Relaxed surfaces of Ta2Ru (I4/mmm)

Miller indices refer to the conventional cell with roughly a = 3.2 Å, c = 9.8 Å. A slab's termination, or an adsorbate's site, needn't be the most stable one. Unless it was free, the lattice is the bulk crystal's, which may come from another functional.

A (103) slab (4 Ru and 8 Ta atoms), relaxed in RPBE:
12
Lattice="3.217 0 0 -1.6085 6.8968 0 0 0 21.8492" pbc="T T F"
Ta 0 0.121 7.501
Ta 0 4.612 7.457
Ru 1.609 2.348 7.682
Ru 1.609 0.079 9.746
Ta 0 2.384 9.738
Ta 1.609 4.786 9.787
Ta 0 0.148 12.062
Ta 1.609 2.55 12.111
Ru 0 4.855 12.103
Ru 0 2.586 14.167
Ta 1.609 4.813 14.348
Ta 1.609 0.322 14.393

A (103) slab with CO added as an adsorbate (1 C, 1 O, 8 Ru and 16 Ta atoms), relaxed in RPBE with the first 12 atoms held:
26
Lattice="6.434 0 0 -1.6085 6.8968 0 0 0 21.8492" pbc="T T F"
Ta 0 4.612 6.207
Ta 3.217 4.612 6.207
Ta 0 0.121 6.251
Ta 3.217 0.121 6.251
Ru 1.609 2.348 6.432
Ru 4.826 2.348 6.432
Ru 1.609 0.079 8.496
Ru 4.826 0.079 8.496
Ta 0 2.384 8.488
Ta 3.217 2.384 8.488
Ta 1.609 4.786 8.537
Ta 4.826 4.786 8.537
Ta 3.202 0.139 10.838
Ta 4.816 2.546 10.835
Ru 0.003 4.846 10.798
Ru 3.249 4.844 10.811
Ta 0.006 0.149 10.865
Ta 1.615 2.557 10.857
Ru -0.045 2.589 12.884
Ru 3.228 2.606 12.912
Ta 4.791 0.408 13.129
Ta 1.628 0.467 13.244
Ta 4.784 4.84 13.161
Ta 1.593 4.85 13.178
C 0.175 5.454 14.447
O -0.931 6.064 14.908

A (103) slab with CO added as an adsorbate (1 C, 1 O, 8 Ru and 16 Ta atoms), relaxed in RPBE with the first 12 atoms held:
26
Lattice="6.434 0 0 -1.6085 6.8968 0 0 0 21.8492" pbc="T T F"
Ta 0 4.612 6.207
Ta 3.217 4.612 6.207
Ta 0 0.121 6.251
Ta 3.217 0.121 6.251
Ru 1.609 2.348 6.432
Ru 4.826 2.348 6.432
Ru 1.609 0.079 8.496
Ru 4.826 0.079 8.496
Ta 0 2.384 8.488
Ta 3.217 2.384 8.488
Ta 1.609 4.786 8.537
Ta 4.826 4.786 8.537
Ta 3.215 0.146 10.833
Ta 0.001 0.151 10.773
Ru -0.012 4.87 10.834
Ru 3.233 4.855 10.84
Ta 4.829 2.534 10.858
Ta 1.605 2.559 10.876
Ru -0.006 2.607 12.926
Ru 3.227 2.666 12.908
Ta 4.847 4.799 13.063
Ta 4.875 0.339 13.191
Ta 1.554 0.355 13.195
Ta 1.589 4.837 13.226
C 1.607 6.348 14.521
O 3.249 0.72 14.872
